Relaxed structures: Tl2SeCl4Br2

Biaxial strain was applied to Tl2SeCl4Br2 in the (001) plane. Positive strain is tensile. The atoms and the rest of the lattice relaxed, so that the only stress is the imposed one.

Tl2SeCl4Br2 (I4/mmm), relaxed in HSE06 (VASP):
{"group": "I4/mmm", "cell": {"a": 7.201, "c": 10.355}, "sites": [["Br", "4e", 0, 0, 0.2473], ["Cl", "8h", 0.2349, 0.2349, 0], ["Se", "2a", 0, 0, 0], ["Tl", "4d", 0, 0.5, 0.25]]}

Tl2SeCl4Br2 (I4/mmm), relaxed in PBEsol (VASP):
{"group": "I4/mmm", "cell": {"a": 6.958, "c": 10.077}, "sites": [["Br", "4e", 0, 0, 0.2542], ["Cl", "8h", 0.2436, 0.2436, 0], ["Se", "2a", 0, 0, 0], ["Tl", "4d", 0, 0.5, 0.25]]}

Tl2SeCl4Br2 (I4/mmm), relaxed in r2SCAN (VASP):
{"group": "I4/mmm", "cell": {"a": 7.089, "c": 10.221}, "sites": [["Br", "4e", 0, 0, 0.2522], ["Cl", "8h", 0.2404, 0.2404, 0], ["Se", "2a", 0, 0, 0], ["Tl", "4d", 0, 0.5, 0.25]]}

Tl2SeCl4Br2 (I4/mmm), -3% biaxial strain in the (001) plane, relaxed in HSE06 (VASP):
{"group": "I4/mmm", "cell": {"a": 6.986, "c": 10.633}, "sites": [["Br", "4e", 0, 0, 0.2412], ["Cl", "8h", 0.2413, 0.2413, 0], ["Se", "2a", 0, 0, 0], ["Tl", "4d", 0, 0.5, 0.25]]}

Tl2SeCl4Br2 (I4/mmm), -3% biaxial strain in the (001) plane, relaxed in PBEsol (VASP):
{"group": "I4/mmm", "cell": {"a": 6.75, "c": 10.351}, "sites": [["Br", "4e", 0, 0, 0.2481], ["Cl", "8h", 0.2499, 0.2499, 0], ["Se", "2a", 0, 0, 0], ["Tl", "4d", 0, 0.5, 0.25]]}

Tl2SeCl4Br2 (I4/mmm), -3% biaxial strain in the (001) plane, relaxed in r2SCAN (VASP):
{"group": "I4/mmm", "cell": {"a": 6.877, "c": 10.502}, "sites": [["Br", "4e", 0, 0, 0.246], ["Cl", "8h", 0.2467, 0.2467, 0], ["Se", "2a", 0, 0, 0], ["Tl", "4d", 0, 0.5, 0.25]]}

Tl2SeCl4Br2 (I4/mmm), -1.5% biaxial strain in the (001) plane, relaxed in HSE06 (VASP):
{"group": "I4/mmm", "cell": {"a": 7.094, "c": 10.501}, "sites": [["Br", "4e", 0, 0, 0.2441], ["Cl", "8h", 0.2381, 0.2381, 0], ["Se", "2a", 0, 0, 0], ["Tl", "4d", 0, 0.5, 0.25]]}

Tl2SeCl4Br2 (I4/mmm), -1.5% biaxial strain in the (001) plane, relaxed in PBEsol (VASP):
{"group": "I4/mmm", "cell": {"a": 6.855, "c": 10.219}, "sites": [["Br", "4e", 0, 0, 0.251], ["Cl", "8h", 0.2468, 0.2468, 0], ["Se", "2a", 0, 0, 0], ["Tl", "4d", 0, 0.5, 0.25]]}

Tl2SeCl4Br2 (I4/mmm), -1.5% biaxial strain in the (001) plane, relaxed in r2SCAN (VASP):
{"group": "I4/mmm", "cell": {"a": 6.983, "c": 10.366}, "sites": [["Br", "4e", 0, 0, 0.2489], ["Cl", "8h", 0.2436, 0.2436, 0], ["Se", "2a", 0, 0, 0], ["Tl", "4d", 0, 0.5, 0.25]]}

Tl2SeCl4Br2 (I4/mmm), +1.5% biaxial strain in the (001) plane, relaxed in HSE06 (VASP):
{"group": "I4/mmm", "cell": {"a": 7.31, "c": 10.225}, "sites": [["Br", "4e", 0, 0, 0.2503], ["Cl", "8h", 0.2317, 0.2317, 0], ["Se", "2a", 0, 0, 0], ["Tl", "4d", 0, 0.5, 0.25]]}

Tl2SeCl4Br2 (I4/mmm), +1.5% biaxial strain in the (001) plane, relaxed in PBEsol (VASP):
{"group": "I4/mmm", "cell": {"a": 7.063, "c": 9.924}, "sites": [["Br", "4e", 0, 0, 0.2578], ["Cl", "8h", 0.2404, 0.2404, 0], ["Se", "2a", 0, 0, 0], ["Tl", "4d", 0, 0.5, 0.25]]}

Tl2SeCl4Br2 (I4/mmm), +1.5% biaxial strain in the (001) plane, relaxed in r2SCAN (VASP):
{"group": "I4/mmm", "cell": {"a": 7.196, "c": 10.062}, "sites": [["Br", "4e", 0, 0, 0.2559], ["Cl", "8h", 0.2372, 0.2372, 0], ["Se", "2a", 0, 0, 0], ["Tl", "4d", 0, 0.5, 0.25]]}

Tl2SeCl4Br2 (I4/mmm), +3% biaxial strain in the (001) plane, relaxed in HSE06 (VASP):
{"group": "I4/mmm", "cell": {"a": 7.418, "c": 10.071}, "sites": [["Br", "4e", 0, 0, 0.2539], ["Cl", "8h", 0.2286, 0.2286, 0], ["Se", "2a", 0, 0, 0], ["Tl", "4d", 0, 0.5, 0.25]]}

Tl2SeCl4Br2 (I4/mmm), +3% biaxial strain in the (001) plane, relaxed in PBEsol (VASP):
{"group": "I4/mmm", "cell": {"a": 7.168, "c": 9.752}, "sites": [["Br", "4e", 0, 0, 0.2621], ["Cl", "8h", 0.2372, 0.2372, 0], ["Se", "2a", 0, 0, 0], ["Tl", "4d", 0, 0.5, 0.25]]}

Tl2SeCl4Br2 (I4/mmm), +3% biaxial strain in the (001) plane, relaxed in r2SCAN (VASP):
{"group": "I4/mmm", "cell": {"a": 7.302, "c": 9.89}, "sites": [["Br", "4e", 0, 0, 0.2601], ["Cl", "8h", 0.2341, 0.2341, 0], ["Se", "2a", 0, 0, 0], ["Tl", "4d", 0, 0.5, 0.25]]}

Tl2SeCl4Br2 (I4/mmm), +3% biaxial strain in the (001) plane, other dimensions held, relaxed in HSE06 (VASP):
{"group": "I4/mmm", "cell": {"a": 7.418, "c": 10.358}, "sites": [["Br", "4e", 0, 0, 0.2476], ["Cl", "8h", 0.2287, 0.2287, 0], ["Se", "2a", 0, 0, 0], ["Tl", "4d", 0, 0.5, 0.25]]}

Tl2SeCl4Br2 (I4/mmm), +3% biaxial strain in the (001) plane, other dimensions held, relaxed in PBEsol (VASP):
{"group": "I4/mmm", "cell": {"a": 7.168, "c": 10.076}, "sites": [["Br", "4e", 0, 0, 0.2549], ["Cl", "8h", 0.2374, 0.2374, 0], ["Se", "2a", 0, 0, 0], ["Tl", "4d", 0, 0.5, 0.25]]}

Tl2SeCl4Br2 (I4/mmm), +3% biaxial strain in the (001) plane, other dimensions held, relaxed in r2SCAN (VASP):
{"group": "I4/mmm", "cell": {"a": 7.302, "c": 10.22}, "sites": [["Br", "4e", 0, 0, 0.2529], ["Cl", "8h", 0.2343, 0.2343, 0], ["Se", "2a", 0, 0, 0], ["Tl", "4d", 0, 0.5, 0.25]]}
